Relaxed structures: Fm-3m Cu(111) on P63/mmc Zr2InN(10-10)

18 cells of Cu(111) on 2 of Zr2InN(10-10), with [3-2-1] along [1-210]; the film is strained by +1.0% and −2.5% in the plane and +0.5% along its normal. The learned potential PET-MAD placed the film on the substrate, for up to three pairs of terminations. DFT then relaxed up to 6 Å on each side of the interface, with the rest of the substrate held and the rest of the film rigid, and the same atoms of each slab alone.

The interface (108 Cu, 20 In, 20 N and 40 Zr atoms), relaxed in r2SCAN+rVV10:
188
Lattice="-6.5708 0 0 -3.2854 -14.8756 0 0 0 40.32" pbc="T T F"
In -6.565 -3.721 6.839
In -3.28 -3.721 6.839
Zr -4.925 -6.173 7.976
Zr -1.64 -6.173 7.976
Zr -4.921 -1.269 7.977
Zr -1.635 -1.269 7.977
N -6.567 -7.418 8.717
N -3.282 -7.418 8.717
N -6.568 -0.024 8.714
N -3.282 -0.024 8.714
Zr -8.215 -13.706 9.702
Zr -4.929 -13.706 9.702
Zr -8.211 -8.609 9.709
Zr -4.926 -8.609 9.709
In -4.93 -3.719 9.719
In -1.645 -3.719 9.719
In -6.566 -11.157 10.43
In -3.281 -11.157 10.43
Zr -6.572 -6.171 10.717
Zr -3.286 -6.171 10.717
Zr -6.569 -1.267 10.717
Zr -3.283 -1.267 10.717
N -8.212 -14.838 11.609
N -4.927 -14.838 11.609
N -8.212 -7.469 11.611
N -4.927 -7.469 11.611
Zr -6.573 -13.604 12.555
Zr -3.288 -13.604 12.555
Zr -6.569 -8.712 12.556
Zr -3.283 -8.712 12.556
In -6.579 -3.718 12.591
In -3.293 -3.718 12.591
In -8.213 -11.157 13.492
In -4.928 -11.157 13.492
Zr -4.928 -6.187 13.492
Zr -1.643 -6.187 13.492
Zr -4.928 -1.251 13.492
Zr -1.643 -1.251 13.492
N -6.571 -7.438 14.441
N -3.285 -7.438 14.441
N -3.285 0 14.441
N 0 0 14.441
Zr -8.213 -13.625 15.389
Zr -4.928 -13.625 15.389
Zr -8.213 -8.688 15.389
Zr -4.928 -8.688 15.389
In -4.928 -3.719 15.389
In -1.643 -3.719 15.389
In -6.572 -11.157 16.223
In -3.286 -11.157 16.229
Zr -6.574 -6.169 16.303
Zr -3.289 -6.17 16.303
Zr -6.569 -1.267 16.304
Zr -3.283 -1.268 16.304
N -4.934 -7.39 17.284
N -1.65 -7.389 17.287
N -4.925 -0.046 17.285
N -1.638 -0.049 17.289
Zr -6.564 -13.634 18.18
Zr -3.28 -13.632 18.189
Zr -6.581 -8.68 18.179
Zr -3.296 -8.681 18.186
In -6.574 -3.719 18.324
In -3.289 -3.718 18.325
In -8.211 -11.158 18.895
In -4.936 -11.155 18.894
Zr -4.941 -6.179 19.161
Zr -1.656 -6.178 19.16
Zr -4.92 -1.258 19.159
Zr -1.635 -1.26 19.166
N -6.594 -7.369 20.051
N -3.297 -7.372 20.058
N -6.564 -0.067 20.06
N -3.27 -0.066 20.052
Zr -8.192 -13.82 21.023
Zr -4.913 -13.793 21.026
Zr -8.233 -8.513 21.029
Zr -4.961 -8.505 21.007
In -3.295 -11.165 21.327
In -6.578 -11.147 21.346
Cu -3.438 -6.554 23.174
Cu -5.277 -4.88 23.249
Cu -2.916 -4.065 23.227
Cu -7.121 -3.228 23.23
Cu -2.379 -1.606 23.228
Cu -6.57 -0.741 23.166
Cu -7.652 -5.688 23.272
Cu -4.761 -2.42 23.252
Cu -9.417 -13.155 23.385
Cu -6.303 -9.664 23.424
Cu -3.854 -9.038 23.401
Cu -5.785 -7.299 23.353
Cu -4.22 -0.014 23.412
Cu -6.976 -12.508 23.451
Cu -4.684 -11.537 23.467
Cu -8.595 -10.626 23.464
Cu -5.156 -14.103 23.568
Cu -8.144 -8.079 23.56
Cu -3.856 -5.141 25.321
Cu -1.492 -4.297 25.339
Cu -5.701 -3.498 25.336
Cu -3.327 -2.673 25.33
Cu -0.949 -1.829 25.318
Cu -3.085 -11.749 25.449
Cu -4.351 -7.61 25.401
Cu -6.224 -5.947 25.392
Cu -5.167 -1.052 25.405
Cu -3.656 -14.263 25.478
Cu -7.88 -13.437 25.48
Cu -5.471 -12.608 25.515
Cu -7.242 -10.934 25.457
Cu -4.891 -10.085 25.463
Cu -2.507 -9.276 25.513
Cu -6.714 -8.416 25.512
Cu -2.019 -6.737 25.468
Cu -2.796 -0.244 25.516
Cu -4.241 -3.755 27.433
Cu -1.866 -2.922 27.434
Cu -8.783 -14.519 27.508
Cu -6.41 -13.681 27.525
Cu -4.016 -12.85 27.515
Cu -8.219 -12.016 27.506
Cu -5.842 -11.188 27.518
Cu -3.474 -10.367 27.518
Cu -7.662 -9.537 27.529
Cu -5.289 -8.697 27.511
Cu -2.934 -7.87 27.503
Cu -7.136 -7.033 27.508
Cu -4.766 -6.215 27.458
Cu -2.409 -5.375 27.476
Cu -6.61 -4.568 27.457
Cu -6.073 -2.119 27.456
Cu -3.703 -1.308 27.5
Cu -1.306 -0.469 27.501
Cu -7.344 -14.756 29.561
Cu -4.971 -13.93 29.561
Cu -9.169 -13.103 29.561
Cu -6.796 -12.277 29.561
Cu -4.423 -11.45 29.561
Cu -8.621 -10.624 29.561
Cu -6.249 -9.797 29.561
Cu -3.876 -8.971 29.561
Cu -8.074 -8.145 29.561
Cu -5.701 -7.318 29.561
Cu -3.328 -6.492 29.561
Cu -7.526 -5.665 29.561
Cu -5.154 -4.839 29.561
Cu -2.781 -4.012 29.561
Cu -6.979 -3.186 29.561
Cu -4.606 -2.36 29.561
Cu -2.233 -1.533 29.561
Cu -6.431 -0.707 29.561
Cu -3.553 -14.2 31.602
Cu -7.751 -13.373 31.602
Cu -5.378 -12.547 31.602
Cu -3.005 -11.72 31.602
Cu -7.203 -10.894 31.602
Cu -4.83 -10.068 31.602
Cu -2.458 -9.241 31.602
Cu -6.656 -8.415 31.602
Cu -4.283 -7.588 31.602
Cu -1.91 -6.762 31.602
Cu -6.108 -5.935 31.602
Cu -3.735 -5.109 31.602
Cu -1.363 -4.283 31.602
Cu -5.561 -3.456 31.602
Cu -3.188 -2.63 31.602
Cu -0.815 -1.803 31.602
Cu -5.013 -0.977 31.602
Cu -2.64 -0.15 31.602
Cu -8.7 -14.463 33.64
Cu -6.328 -13.637 33.64
Cu -3.955 -12.81 33.64
Cu -8.153 -11.984 33.64
Cu -5.78 -11.157 33.64
Cu -3.407 -10.331 33.64
Cu -7.605 -9.505 33.64
Cu -5.233 -8.678 33.64
Cu -2.86 -7.852 33.64
Cu -7.058 -7.025 33.64
Cu -4.685 -6.199 33.64
Cu -2.312 -5.372 33.64
Cu -6.51 -4.546 33.64
Cu -4.138 -3.72 33.64
Cu -1.765 -2.893 33.64
Cu -5.963 -2.067 33.64
Cu -3.59 -1.24 33.64
Cu -1.217 -0.414 33.64

The slab of P63/mmc Zr2InN(10-10) alone (20 In, 20 N and 40 Zr atoms), relaxed in r2SCAN+rVV10:
80
Lattice="-6.5708 0 0 -3.2854 -14.8756 0 0 0 28.8" pbc="T T F"
In -6.565 -3.721 6.805
In -3.28 -3.721 6.805
Zr -4.925 -6.173 7.942
Zr -1.64 -6.173 7.942
Zr -4.921 -1.269 7.942
Zr -1.635 -1.269 7.942
N -6.567 -7.418 8.683
N -3.282 -7.418 8.683
N -6.568 -0.024 8.68
N -3.282 -0.024 8.68
Zr -8.215 -13.706 9.668
Zr -4.929 -13.706 9.668
Zr -8.211 -8.609 9.675
Zr -4.926 -8.609 9.675
In -4.93 -3.719 9.684
In -1.645 -3.719 9.684
In -6.566 -11.157 10.396
In -3.281 -11.157 10.396
Zr -6.572 -6.171 10.682
Zr -3.286 -6.171 10.682
Zr -6.569 -1.267 10.683
Zr -3.283 -1.267 10.683
N -8.212 -14.838 11.575
N -4.927 -14.838 11.575
N -8.212 -7.469 11.577
N -4.927 -7.469 11.577
Zr -6.573 -13.604 12.521
Zr -3.288 -13.604 12.521
Zr -6.569 -8.712 12.522
Zr -3.283 -8.712 12.522
In -6.579 -3.718 12.557
In -3.293 -3.718 12.557
In -8.213 -11.157 13.458
In -4.928 -11.157 13.458
Zr -4.928 -6.187 13.458
Zr -1.643 -6.187 13.458
Zr -4.928 -1.251 13.458
Zr -1.643 -1.251 13.458
N -6.571 -7.438 14.406
N -3.285 -7.438 14.406
N -3.285 0 14.406
N 0 0 14.406
Zr -8.213 -13.625 15.355
Zr -4.928 -13.625 15.355
Zr -8.213 -8.688 15.355
Zr -4.928 -8.688 15.355
In -4.928 -3.719 15.355
In -1.643 -3.719 15.355
In -6.571 -11.157 16.294
In -3.286 -11.157 16.295
Zr -6.57 -6.177 16.277
Zr -3.285 -6.177 16.277
Zr -6.571 -1.261 16.277
Zr -3.286 -1.261 16.277
N -4.928 -7.412 17.237
N -1.642 -7.412 17.237
N -4.928 -0.026 17.236
N -1.643 -0.026 17.237
Zr -6.571 -13.614 18.161
Zr -3.285 -13.614 18.161
Zr -6.571 -8.699 18.161
Zr -3.285 -8.699 18.161
In -6.571 -3.719 18.312
In -3.286 -3.719 18.312
In -8.213 -11.157 19.105
In -4.928 -11.157 19.105
Zr -4.928 -6.256 19.133
Zr -1.643 -6.256 19.133
Zr -4.928 -1.182 19.133
Zr -1.642 -1.182 19.133
N -6.57 -7.412 20.144
N -3.284 -7.412 20.144
N -6.571 -0.026 20.144
N -3.286 -0.026 20.143
Zr -8.214 -13.625 20.876
Zr -4.929 -13.625 20.876
Zr -8.213 -8.689 20.877
Zr -4.927 -8.689 20.877
In -6.571 -11.157 21.898
In -3.285 -11.157 21.898

The strained slab of Fm-3m Cu(111) alone (108 Cu atoms), relaxed in r2SCAN+rVV10:
108
Lattice="-6.5708 0 0 -3.2854 -14.8756 0 0 0 24" pbc="T T F"
Cu -7.476 -14.793 6.857
Cu -5.103 -13.967 6.857
Cu -9.301 -13.14 6.857
Cu -6.929 -12.313 6.857
Cu -4.556 -11.488 6.857
Cu -8.754 -10.661 6.856
Cu -6.381 -9.835 6.857
Cu -4.008 -9.008 6.857
Cu -8.206 -8.182 6.857
Cu -5.833 -7.355 6.857
Cu -3.46 -6.529 6.857
Cu -7.658 -5.702 6.857
Cu -5.285 -4.875 6.857
Cu -2.912 -4.049 6.857
Cu -7.111 -3.223 6.857
Cu -4.738 -2.396 6.857
Cu -2.365 -1.57 6.857
Cu -6.563 -0.744 6.857
Cu -3.668 -14.227 8.903
Cu -7.866 -13.401 8.903
Cu -5.494 -12.575 8.904
Cu -3.12 -11.748 8.903
Cu -7.318 -10.922 8.902
Cu -4.945 -10.095 8.904
Cu -2.572 -9.269 8.903
Cu -6.77 -8.442 8.903
Cu -4.397 -7.616 8.903
Cu -2.024 -6.79 8.903
Cu -6.222 -5.963 8.903
Cu -3.849 -5.137 8.903
Cu -1.477 -4.311 8.903
Cu -5.675 -3.484 8.903
Cu -3.302 -2.658 8.903
Cu -0.93 -1.831 8.904
Cu -5.128 -1.005 8.903
Cu -2.755 -0.179 8.904
Cu -8.796 -14.488 10.961
Cu -6.423 -13.662 10.962
Cu -4.05 -12.835 10.961
Cu -8.248 -12.009 10.961
Cu -5.875 -11.182 10.962
Cu -3.503 -10.356 10.961
Cu -7.701 -9.529 10.961
Cu -5.328 -8.703 10.962
Cu -2.955 -7.877 10.961
Cu -7.153 -7.051 10.962
Cu -4.78 -6.224 10.962
Cu -2.408 -5.398 10.961
Cu -6.606 -4.572 10.961
Cu -4.233 -3.745 10.961
Cu -1.86 -2.919 10.962
Cu -6.058 -2.092 10.962
Cu -3.686 -1.266 10.961
Cu -1.312 -0.439 10.962
Cu -7.359 -14.751 13.024
Cu -4.986 -13.925 13.024
Cu -9.184 -13.098 13.024
Cu -6.811 -12.272 13.024
Cu -4.438 -11.445 13.024
Cu -8.636 -10.619 13.024
Cu -6.263 -9.793 13.024
Cu -3.891 -8.966 13.024
Cu -8.089 -8.14 13.024
Cu -5.716 -7.313 13.024
Cu -3.343 -6.487 13.024
Cu -7.541 -5.661 13.024
Cu -5.168 -4.834 13.024
Cu -2.796 -4.008 13.024
Cu -6.994 -3.181 13.024
Cu -4.621 -2.355 13.024
Cu -2.248 -1.528 13.024
Cu -6.446 -0.702 13.024
Cu -3.568 -14.195 15.065
Cu -7.766 -13.368 15.065
Cu -5.393 -12.542 15.065
Cu -3.02 -11.716 15.065
Cu -7.218 -10.889 15.065
Cu -4.845 -10.063 15.065
Cu -2.473 -9.236 15.065
Cu -6.67 -8.41 15.065
Cu -4.298 -7.583 15.065
Cu -1.925 -6.757 15.065
Cu -6.123 -5.931 15.065
Cu -3.75 -5.104 15.065
Cu -1.377 -4.278 15.065
Cu -5.575 -3.451 15.065
Cu -3.202 -2.625 15.065
Cu -0.83 -1.798 15.065
Cu -5.028 -0.972 15.065
Cu -2.655 -0.146 15.065
Cu -8.715 -14.458 17.103
Cu -6.343 -13.632 17.103
Cu -3.97 -12.805 17.103
Cu -8.168 -11.979 17.103
Cu -5.795 -11.153 17.103
Cu -3.422 -10.326 17.103
Cu -7.62 -9.5 17.103
Cu -5.247 -8.673 17.103
Cu -2.875 -7.847 17.103
Cu -7.073 -7.021 17.103
Cu -4.7 -6.194 17.103
Cu -2.327 -5.368 17.103
Cu -6.525 -4.541 17.103
Cu -4.152 -3.715 17.103
Cu -1.779 -2.888 17.103
Cu -5.977 -2.062 17.103
Cu -3.605 -1.236 17.103
Cu -1.232 -0.409 17.103
